Relaxed structures: Fm-3m Al(100) on P-3m1 HfTe2(0001)

10 cells of Al(100) on 6 of HfTe2(0001), with [010] along [11-20]; the film is strained by +3.6% and −0.3% in the plane and −1.5% along its normal. The learned potential PET-MAD placed the film on the substrate, for up to three pairs of terminations. DFT then relaxed up to 6 Å on each side of the interface, with the rest of the substrate held and the rest of the film rigid, and the same atoms of each slab alone.

The interface (Al60Hf12Te24), relaxed in r2SCAN+rVV10:
96
Lattice="-7.9281 0 0 1.982 -10.2989 0 0 0 36" pbc="T T F"
Te -3.967 -9.157 6.516
Te -0.003 -9.157 6.516
Te -5.949 -5.724 6.516
Te -1.985 -5.724 6.516
Te -3.967 -2.292 6.516
Te -0.003 -2.292 6.516
Hf -3.968 -6.875 8.271
Hf -0.004 -6.875 8.271
Hf -5.95 -3.442 8.271
Hf -1.986 -3.442 8.271
Hf -3.968 -0.009 8.271
Hf -0.004 -0.009 8.271
Te -5.95 -8.011 10.018
Te -1.986 -8.011 10.018
Te -3.968 -4.578 10.018
Te -0.004 -4.578 10.018
Te -5.95 -1.145 10.018
Te -1.986 -1.145 10.018
Te -3.98 -9.151 13.214
Te -0.015 -9.151 13.214
Te -5.953 -5.721 13.222
Te -1.989 -5.721 13.222
Te -3.955 -2.283 13.21
Te 0.009 -2.283 13.21
Hf -2.009 -10.288 14.938
Hf 1.954 -10.288 14.938
Hf -3.968 -6.862 14.942
Hf -0.004 -6.862 14.942
Hf -5.935 -3.416 14.933
Hf -1.971 -3.415 14.933
Te -5.977 -8.009 16.716
Te -2.013 -8.01 16.716
Te -3.936 -4.568 16.702
Te 0.028 -4.568 16.702
Te -5.956 -1.137 16.712
Te -1.992 -1.137 16.712
Al -3.034 -8.525 19.617
Al 0.93 -8.525 19.617
Al -6.936 -4.418 19.593
Al -2.972 -4.418 19.593
Al -6.969 -0.278 19.641
Al -3.005 -0.278 19.642
Al -4.99 -6.459 19.675
Al -1.026 -6.459 19.675
Al -4.957 -2.351 19.663
Al -0.992 -2.351 19.663
Al -5.003 -8.529 21.604
Al -1.039 -8.529 21.604
Al -2.999 -6.461 21.62
Al 0.965 -6.461 21.62
Al -4.96 -4.405 21.602
Al -0.996 -4.405 21.602
Al -6.95 -2.351 21.602
Al -2.986 -2.351 21.602
Al -4.992 -0.282 21.605
Al -1.028 -0.282 21.605
Al -3.002 -8.525 23.612
Al 0.962 -8.525 23.612
Al -4.985 -6.466 23.616
Al -1.021 -6.466 23.616
Al -6.961 -4.406 23.611
Al -2.997 -4.406 23.611
Al -4.977 -2.344 23.614
Al -1.013 -2.344 23.614
Al -6.964 -0.288 23.614
Al -3 -0.288 23.614
Al -4.981 -8.525 25.605
Al -1.017 -8.525 25.605
Al -2.999 -6.465 25.605
Al 0.965 -6.465 25.605
Al -4.981 -4.406 25.605
Al -1.017 -4.406 25.605
Al -6.963 -2.346 25.605
Al -2.999 -2.346 25.605
Al -4.981 -0.286 25.605
Al -1.017 -0.286 25.605
Al -2.998 -8.526 27.592
Al 0.966 -8.526 27.592
Al -4.98 -6.467 27.592
Al -1.016 -6.467 27.592
Al -6.962 -4.407 27.592
Al -2.998 -4.407 27.592
Al -4.98 -2.347 27.592
Al -1.016 -2.347 27.592
Al -6.962 -0.287 27.592
Al -2.998 -0.287 27.592
Al -4.98 -8.526 29.599
Al -1.016 -8.526 29.599
Al -2.998 -6.467 29.599
Al 0.966 -6.467 29.599
Al -4.98 -4.407 29.599
Al -1.016 -4.407 29.599
Al -6.962 -2.347 29.599
Al -2.998 -2.347 29.599
Al -4.98 -0.287 29.599
Al -1.016 -0.287 29.599

The strained slab of Fm-3m Al(100) alone (Al60), relaxed in r2SCAN+rVV10:
60
Lattice="-7.9281 0 0 1.982 -10.2989 0 0 0 23.04" pbc="T T F"
Al -3.002 -8.521 6.601
Al 0.962 -8.521 6.601
Al -4.984 -6.462 6.601
Al -1.02 -6.462 6.601
Al -6.966 -4.402 6.601
Al -3.002 -4.402 6.601
Al -4.984 -2.342 6.601
Al -1.02 -2.342 6.601
Al -6.966 -0.282 6.601
Al -3.002 -0.282 6.601
Al -4.984 -8.521 8.561
Al -1.02 -8.521 8.561
Al -3.002 -6.462 8.561
Al 0.962 -6.462 8.561
Al -4.984 -4.402 8.561
Al -1.02 -4.402 8.561
Al -6.966 -2.342 8.561
Al -3.002 -2.342 8.561
Al -4.984 -0.282 8.561
Al -1.02 -0.282 8.561
Al -3.003 -8.521 10.551
Al 0.961 -8.521 10.551
Al -4.985 -6.461 10.551
Al -1.021 -6.461 10.551
Al -6.967 -4.402 10.551
Al -3.003 -4.402 10.551
Al -4.985 -2.342 10.551
Al -1.021 -2.342 10.551
Al -6.967 -0.282 10.551
Al -3.003 -0.282 10.551
Al -4.985 -8.521 12.519
Al -1.021 -8.521 12.519
Al -3.003 -6.461 12.519
Al 0.961 -6.461 12.519
Al -4.985 -4.401 12.519
Al -1.021 -4.401 12.519
Al -6.967 -2.342 12.519
Al -3.003 -2.342 12.519
Al -4.985 -0.282 12.519
Al -1.021 -0.282 12.519
Al -3.001 -8.522 14.505
Al 0.963 -8.522 14.505
Al -4.983 -6.462 14.505
Al -1.019 -6.462 14.505
Al -6.965 -4.402 14.505
Al -3.001 -4.402 14.505
Al -4.983 -2.343 14.505
Al -1.019 -2.343 14.505
Al -6.965 -0.283 14.505
Al -3.001 -0.283 14.505
Al -4.983 -8.522 16.512
Al -1.019 -8.522 16.512
Al -3.001 -6.462 16.512
Al 0.963 -6.462 16.512
Al -4.983 -4.402 16.512
Al -1.019 -4.402 16.512
Al -6.965 -2.343 16.512
Al -3.001 -2.343 16.512
Al -4.983 -0.283 16.512
Al -1.019 -0.283 16.512
